Relaxed structures: Cc Cu2SiS3(010) on Cmcm Gd3NbO7(100)

2 cells of Cu2SiS3(010) on 1 of Gd3NbO7(100), with [101] along [001]; the film is strained by +3.6% and +2.2% in the plane and −2.3% along its normal. The learned potential PET-MAD placed the film on the substrate, for up to three pairs of terminations. DFT then relaxed up to 6 Å on each side of the interface, with the rest of the substrate held and the rest of the film rigid, and the same atoms of each slab alone.

The strained slab of Cc Cu2SiS3(010) alone (32 Cu, 48 S and 16 Si atoms), relaxed in r2SCAN+rVV10:
96
Lattice="7.5122 0 0 0 10.5427 0 0 0 33.6" pbc="T T F"
S 5.535 3.913 6.679
S 1.776 9.185 6.677
S 1.542 3.871 6.769
S 5.295 9.142 6.77
Cu 3.549 4.703 7.4
Si 7.285 4.743 7.446
Si 3.525 10.014 7.446
Cu 7.302 9.975 7.399
S 3.558 1.27 8.522
S 7.318 6.541 8.522
Cu 1.624 2.546 8.645
Cu 5.448 2.631 8.577
Cu 5.384 7.816 8.646
Cu 1.697 7.905 8.576
S 7.268 1.202 8.799
S 3.514 6.473 8.799
Cu 7.23 5.217 10.377
Cu 3.475 10.488 10.377
S 5.329 3.917 10.509
Si 3.665 5.221 10.482
S 1.573 9.188 10.509
Si 7.421 10.492 10.482
S 1.761 3.953 10.555
S 5.517 9.224 10.554
S 7.38 1.319 12.227
S 3.623 6.59 12.227
S 3.441 1.27 12.303
Cu 5.366 2.541 12.329
Si 1.778 2.571 12.304
S 7.197 6.541 12.303
Cu 1.61 7.813 12.329
Si 5.534 7.842 12.304
S 1.618 3.833 13.985
S 5.374 9.104 13.985
Cu 3.479 5.169 14.056
Cu 7.236 5.17 14.14
Cu 3.479 10.441 14.14
Cu 7.235 10.441 14.056
S 5.375 3.832 14.213
S 1.619 9.103 14.213
S 7.199 1.266 15.896
Cu 1.607 2.546 15.867
Si 5.537 2.568 15.891
S 3.443 6.537 15.896
Si 1.781 7.84 15.891
Cu 5.363 7.817 15.867
S 3.621 1.321 15.97
S 7.377 6.593 15.97
S 5.502 3.954 17.634
S 1.745 9.226 17.634
S 1.562 3.906 17.711
Cu 3.488 5.177 17.736
Si 7.412 5.206 17.712
S 5.319 9.177 17.711
Cu 7.244 10.448 17.736
Si 3.656 10.478 17.712
S 3.496 1.197 19.392
S 7.252 6.469 19.392
Cu 1.601 2.534 19.548
Cu 5.357 2.534 19.463
Cu 1.6 7.805 19.463
Cu 5.358 7.806 19.548
S 7.254 1.196 19.62
S 3.498 6.467 19.62
S 5.321 3.902 21.303
Si 3.659 5.204 21.298
Cu 7.241 5.181 21.275
S 1.565 9.173 21.303
Cu 3.485 10.453 21.275
Si 7.415 10.475 21.298
S 1.743 3.957 21.378
S 5.499 9.228 21.378
S 7.393 1.319 23.048
S 3.637 6.591 23.048
S 3.446 1.287 23.092
Si 1.78 2.591 23.138
S 7.202 6.558 23.092
Si 5.536 7.863 23.138
Cu 5.375 2.555 23.218
Cu 1.619 7.826 23.218
S 1.633 3.855 24.807
S 5.389 9.127 24.807
Cu 3.518 5.207 24.932
Cu 7.274 10.479 24.932
Cu 3.546 0.016 25.016
Cu 7.302 5.287 25.016
S 5.433 3.895 25.07
S 1.677 9.166 25.07
Cu 1.676 2.063 26.168
Si 5.41 2.131 26.188
Cu 5.432 7.334 26.168
Si 1.654 7.402 26.188
S 7.17 1.247 26.83
S 3.414 6.518 26.83
S 3.666 1.294 26.927
S 7.422 6.565 26.927

The interface (32 Cu, 30 Gd, 10 Nb, 70 O, 48 S and 16 Si atoms), relaxed in r2SCAN+rVV10:
206
Lattice="7.5122 0 0 0 10.5427 0 0 0 53.76" pbc="T T F"
Gd 1.875 3.152 7.006
Gd 5.632 7.391 7.006
O 3.874 3.9 7.21
O 7.394 3.902 7.209
O 0.123 6.66 7.229
O 3.631 6.656 7.226
O 1.874 1.576 8.328
O 5.633 8.964 8.329
Nb 0.005 5.275 8.513
Nb 3.759 5.271 8.511
O 1.88 4.631 8.662
O 5.636 5.907 8.658
O 5.634 1.145 8.853
O 1.879 9.396 8.856
Gd 3.755 0.001 8.984
Gd 0 10.541 8.984
O 3.944 3.967 10.11
O 7.324 3.966 10.108
O 0.185 6.569 10.118
O 3.57 6.57 10.117
Gd 1.878 2.901 10.343
Gd 5.634 7.641 10.344
Gd 5.635 2.582 10.497
Gd 1.879 7.958 10.499
O 0.342 1.282 10.837
O 3.411 1.282 10.837
O 4.099 9.261 10.838
O 7.168 9.26 10.839
Nb 0 0 12.303
Nb 3.756 0 12.303
O 5.634 0.698 12.303
O 5.634 3.838 12.303
O 1.878 3.906 12.303
Gd 0 5.271 12.303
Gd 3.756 5.271 12.303
O 5.634 6.637 12.303
O 1.878 6.705 12.303
O 1.878 9.845 12.303
O 0.239 1.304 13.763
O 3.517 1.304 13.763
O 3.995 9.238 13.763
O 7.274 9.238 13.763
Gd 5.634 2.444 14.028
Gd 1.878 8.098 14.028
Gd 1.878 2.827 14.293
Gd 5.634 7.716 14.293
O 3.995 3.967 14.558
O 7.274 3.967 14.558
O 0.239 6.576 14.558
O 3.517 6.576 14.558
Gd 0 0 16.018
Gd 3.756 0 16.018
O 1.878 1.433 16.018
O 5.634 1.366 16.018
O 1.878 4.574 16.018
Nb 0 5.271 16.018
Nb 3.756 5.271 16.018
O 5.634 5.969 16.018
O 5.634 9.11 16.018
O 1.878 9.177 16.018
O 3.995 3.967 17.478
O 7.274 3.967 17.478
O 0.239 6.576 17.478
O 3.517 6.576 17.478
Gd 1.878 2.827 17.743
Gd 5.634 7.716 17.743
Gd 5.634 2.444 18.008
Gd 1.878 8.098 18.008
O 0.239 1.304 18.273
O 3.517 1.304 18.273
O 3.995 9.238 18.273
O 7.274 9.238 18.273
Gd 7.506 5.27 19.618
O 5.637 0.733 19.747
O 1.86 3.895 19.738
O 5.644 3.864 19.703
O 1.844 6.69 19.724
Nb 0.04 10.537 19.714
Nb 3.792 10.536 19.709
Gd 3.759 5.291 19.836
O 5.665 6.669 19.752
O 1.889 9.816 19.756
O 0.311 1.316 21.174
O 3.437 1.302 21.189
O 4.095 9.281 21.197
O 7.195 9.284 21.193
Gd 5.571 2.492 21.486
Gd 1.907 7.999 21.554
Gd 1.892 2.892 21.74
Gd 5.663 7.668 21.782
O 3.936 4.011 21.908
O 7.252 4.019 21.941
O 3.602 6.564 21.944
O 0.231 6.64 22.152
Gd 0.017 0.031 23.119
Gd 3.756 0.022 23.145
O 5.646 1.213 23.231
O 1.892 9.363 23.245
Nb 7.411 5.139 23.448
O 1.842 4.702 23.456
O 1.853 1.562 23.629
Nb 3.748 5.246 23.56
O 5.632 5.989 23.551
O 5.604 9.018 23.659
O 3.909 3.775 24.668
O 7.357 3.82 24.749
O 3.507 6.606 24.934
Gd 1.883 3.045 25.177
Gd 5.418 7.631 25.245
O 0.003 6.7 25.32
S 1.609 10.449 26.473
S 5.094 10.234 26.709
Si 7.48 6.073 26.816
S 5.609 5.1 26.945
Cu 3.533 6.226 26.958
S 1.704 4.957 27.194
Cu 7.109 0.514 27.289
Si 3.316 0.411 27.654
S 3.539 2.361 28.432
S 7.496 7.656 28.364
Cu 1.828 9.127 28.375
Cu 5.612 8.881 28.564
Cu 5.418 3.689 28.665
S 3.597 7.659 28.704
S 7.175 2.243 28.752
Cu 1.565 3.446 28.846
Cu 3.402 1.021 30.272
Cu 7.186 6.462 30.279
Si 3.636 6.346 30.403
Si 7.367 1.039 30.459
S 1.715 5.09 30.535
S 5.323 5.089 30.48
S 1.513 10.276 30.459
S 5.489 10.315 30.485
S 3.405 2.389 32.248
S 7.344 2.437 32.172
Si 1.742 3.689 32.249
S 3.588 7.709 32.172
S 7.161 7.66 32.248
Si 5.498 8.961 32.249
Cu 5.33 3.66 32.274
Cu 1.574 8.931 32.274
S 1.582 4.952 33.93
S 5.338 10.223 33.93
Cu 7.199 1.017 34.001
Cu 3.443 6.288 34.001
Cu 3.444 1.018 34.085
Cu 7.2 6.289 34.085
S 5.34 4.95 34.158
S 1.584 10.222 34.158
S 7.163 2.385 35.841
Cu 1.571 3.664 35.812
Si 5.502 3.687 35.836
S 3.407 7.656 35.841
Cu 5.327 8.936 35.812
Si 1.745 8.958 35.836
S 3.585 2.44 35.915
S 7.341 7.711 35.915
S 5.466 5.073 37.579
S 1.71 10.344 37.579
Cu 7.208 1.024 37.681
Si 3.62 1.054 37.657
S 1.527 5.024 37.656
Cu 3.452 6.296 37.681
Si 7.376 6.325 37.657
S 5.283 10.296 37.656
S 3.46 2.316 39.337
S 7.216 7.588 39.337
Cu 5.321 3.652 39.408
Cu 1.565 8.924 39.408
Cu 1.566 3.653 39.493
Cu 5.322 8.925 39.493
S 7.218 2.315 39.565
S 3.462 7.586 39.565
Cu 3.449 1.029 41.22
Si 7.38 1.051 41.243
S 5.285 5.021 41.248
Si 3.623 6.323 41.243
Cu 7.205 6.3 41.22
S 1.529 10.292 41.248
S 1.707 5.076 41.323
S 5.463 10.347 41.323
S 3.41 2.406 43.037
S 7.357 2.438 42.993
S 3.601 7.71 42.993
S 7.166 7.677 43.037
Si 1.744 3.71 43.083
Si 5.5 8.982 43.083
Cu 5.339 3.674 43.163
Cu 1.583 8.945 43.163
S 1.597 4.974 44.752
S 5.354 10.245 44.752
Cu 7.238 1.055 44.877
Cu 3.482 6.326 44.877
Cu 3.51 1.135 44.961
S 5.397 5.014 45.016
Cu 7.267 6.406 44.961
S 1.641 10.285 45.016
Cu 1.64 3.182 46.113
Si 5.374 3.249 46.133
Si 1.618 8.521 46.133
Cu 5.396 8.453 46.113
S 7.134 2.365 46.775
S 3.378 7.637 46.775
S 3.63 2.413 46.872
S 7.386 7.684 46.872

The interface (32 Cu, 30 Gd, 10 Nb, 70 O, 48 S and 16 Si atoms), relaxed in r2SCAN+rVV10:
206
Lattice="7.5122 0 0 0 10.5427 0 0 0 53.76" pbc="T T F"
Gd 1.883 7.858 6.99
Gd 1.874 3.069 7.094
O 3.886 3.815 7.277
O 7.38 3.822 7.272
O 0.397 6.562 7.333
O 3.361 6.551 7.322
O 1.871 1.453 8.379
Nb 3.816 5.159 8.587
Nb 7.456 5.162 8.59
O 1.882 9.184 8.609
O 5.632 9.16 8.595
O 1.878 4.507 8.738
O 5.635 5.748 8.733
O 5.635 1.259 8.886
Gd 3.902 10.514 9.03
Gd 7.367 10.515 9.03
O 0.206 6.558 10.14
O 3.548 6.56 10.136
O 7.34 3.948 10.199
O 3.928 3.95 10.202
Gd 5.634 7.624 10.206
Gd 1.879 2.866 10.404
Gd 5.634 2.575 10.6
Gd 1.879 7.939 10.624
O 0.304 1.277 10.885
O 3.45 1.277 10.884
O 4.032 9.232 10.897
O 7.236 9.232 10.896
Nb 0 0 12.356
Nb 3.756 0 12.356
O 5.634 0.698 12.356
O 5.634 3.838 12.356
O 1.878 3.906 12.356
Gd 0 5.271 12.356
Gd 3.756 5.271 12.356
O 5.634 6.637 12.356
O 1.878 6.705 12.356
O 1.878 9.845 12.356
O 0.239 1.304 13.815
O 3.517 1.304 13.815
O 3.995 9.238 13.815
O 7.274 9.238 13.815
Gd 5.634 2.444 14.08
Gd 1.878 8.098 14.08
Gd 1.878 2.827 14.346
Gd 5.634 7.716 14.346
O 3.995 3.967 14.611
O 7.274 3.967 14.611
O 0.239 6.576 14.611
O 3.517 6.576 14.611
Gd 0 0 16.07
Gd 3.756 0 16.07
O 1.878 1.433 16.07
O 5.634 1.366 16.07
O 1.878 4.574 16.07
Nb 0 5.271 16.07
Nb 3.756 5.271 16.07
O 5.634 5.969 16.07
O 5.634 9.11 16.07
O 1.878 9.177 16.07
O 3.995 3.967 17.53
O 7.274 3.967 17.53
O 0.239 6.576 17.53
O 3.517 6.576 17.53
Gd 1.878 2.827 17.795
Gd 5.634 7.716 17.795
Gd 5.634 2.444 18.061
Gd 1.878 8.098 18.061
O 0.239 1.304 18.326
O 3.517 1.304 18.326
O 3.995 9.238 18.326
O 7.274 9.238 18.326
Gd 3.738 5.238 19.743
O 1.878 6.645 19.741
Nb 3.716 0.009 19.761
Nb 7.478 0.007 19.755
O 5.631 0.724 19.799
O 1.882 3.823 19.823
O 5.629 3.794 19.789
Gd 0.006 5.223 19.845
O 5.626 6.625 19.779
O 1.869 9.826 19.802
O 4.049 9.272 21.235
O 7.229 9.263 21.245
O 0.257 1.296 21.269
O 3.501 1.31 21.259
Gd 1.87 7.979 21.521
Gd 5.681 2.495 21.552
Gd 5.625 7.684 21.779
O 3.952 4.014 21.884
O 7.324 4.02 21.928
Gd 1.843 2.856 21.971
O 0.153 6.577 21.98
O 3.586 6.59 21.977
Gd 0.134 10.504 23.202
Gd 3.652 10.53 23.174
O 1.904 9.184 23.329
O 1.907 4.88 23.434
Nb 3.794 5.182 23.38
Nb 0.03 5.31 23.537
O 5.598 6.041 23.519
O 1.878 1.325 23.571
O 5.652 1.286 23.583
O 5.623 8.989 23.717
O 4.175 3.722 24.484
O 7.129 3.776 24.534
O 0.136 6.567 25.024
O 3.673 6.47 25.294
Gd 5.713 7.542 25.257
Gd 5.672 2.554 25.373
S 1.744 10.041 26.547
Si 3.516 5.734 26.736
S 5.805 10.087 26.749
S 1.893 4.44 26.769
Cu 0.213 5.942 26.937
S 5.463 4.855 27.097
Cu 3.714 0.163 27.369
Si 0.111 0.156 27.709
S 3.458 7.282 28.33
Cu 1.564 8.683 28.355
S 7.477 2.116 28.473
Cu 5.284 8.553 28.568
Cu 1.866 3.348 28.705
Cu 5.497 3.305 28.727
S 7.306 7.287 28.694
S 3.672 1.95 28.768
Cu 7.373 0.698 30.258
Cu 3.596 6.119 30.286
Si 0.044 6.015 30.398
S 5.484 9.932 30.432
Si 3.837 0.716 30.459
S 1.73 4.759 30.48
S 5.633 4.783 30.534
S 1.946 10.018 30.506
S 3.777 2.112 32.169
S 7.35 2.064 32.246
Si 5.688 3.364 32.247
S 3.594 7.335 32.246
S 0.021 7.384 32.169
Si 1.932 8.636 32.247
Cu 1.763 3.335 32.271
Cu 5.519 8.607 32.271
S 5.527 4.627 33.927
S 1.771 9.898 33.927
Cu 3.632 0.692 33.998
Cu 7.388 5.963 33.998
Cu 7.389 0.693 34.083
Cu 3.633 5.964 34.083
S 1.773 4.625 34.155
S 5.529 9.897 34.155
S 3.596 2.06 35.838
Cu 5.516 3.34 35.81
Si 1.935 3.362 35.833
S 7.352 7.331 35.838
Cu 1.76 8.611 35.81
Si 5.691 8.633 35.833
S 0.018 2.115 35.913
S 3.774 7.386 35.913
S 1.899 4.748 37.577
S 5.655 10.019 37.577
Si 0.053 0.729 37.654
Cu 3.641 0.699 37.679
S 5.472 4.699 37.653
Si 3.81 6 37.654
Cu 7.397 5.971 37.679
S 1.716 9.971 37.653
S 7.405 1.991 39.335
S 3.649 7.263 39.335
Cu 1.754 3.327 39.406
Cu 5.51 8.599 39.406
Cu 5.511 3.328 39.49
Cu 1.755 8.6 39.49
S 3.651 1.99 39.562
S 7.407 7.261 39.562
Si 3.813 0.726 41.241
Cu 7.394 0.704 41.217
S 1.718 4.696 41.245
Si 0.057 5.998 41.241
Cu 3.638 5.975 41.217
S 5.474 9.967 41.245
S 5.652 4.751 41.32
S 1.896 10.022 41.32
S 3.791 2.113 42.99
S 7.355 2.081 43.034
S 0.035 7.385 42.99
S 3.599 7.352 43.034
Si 5.689 3.385 43.081
Si 1.933 8.656 43.081
Cu 1.772 3.349 43.16
Cu 5.528 8.62 43.16
S 5.543 4.649 44.75
S 1.787 9.92 44.75
Cu 3.671 0.73 44.874
Cu 7.427 6.001 44.874
Cu 7.456 0.81 44.959
S 1.831 4.689 45.013
Cu 3.7 6.081 44.959
S 5.587 9.96 45.013
Si 1.808 2.924 46.13
Cu 5.586 2.857 46.111
Cu 1.829 8.128 46.111
Si 5.564 8.196 46.13
S 3.568 2.041 46.773
S 7.324 7.312 46.773
S 0.064 2.088 46.869
S 3.82 7.359 46.869
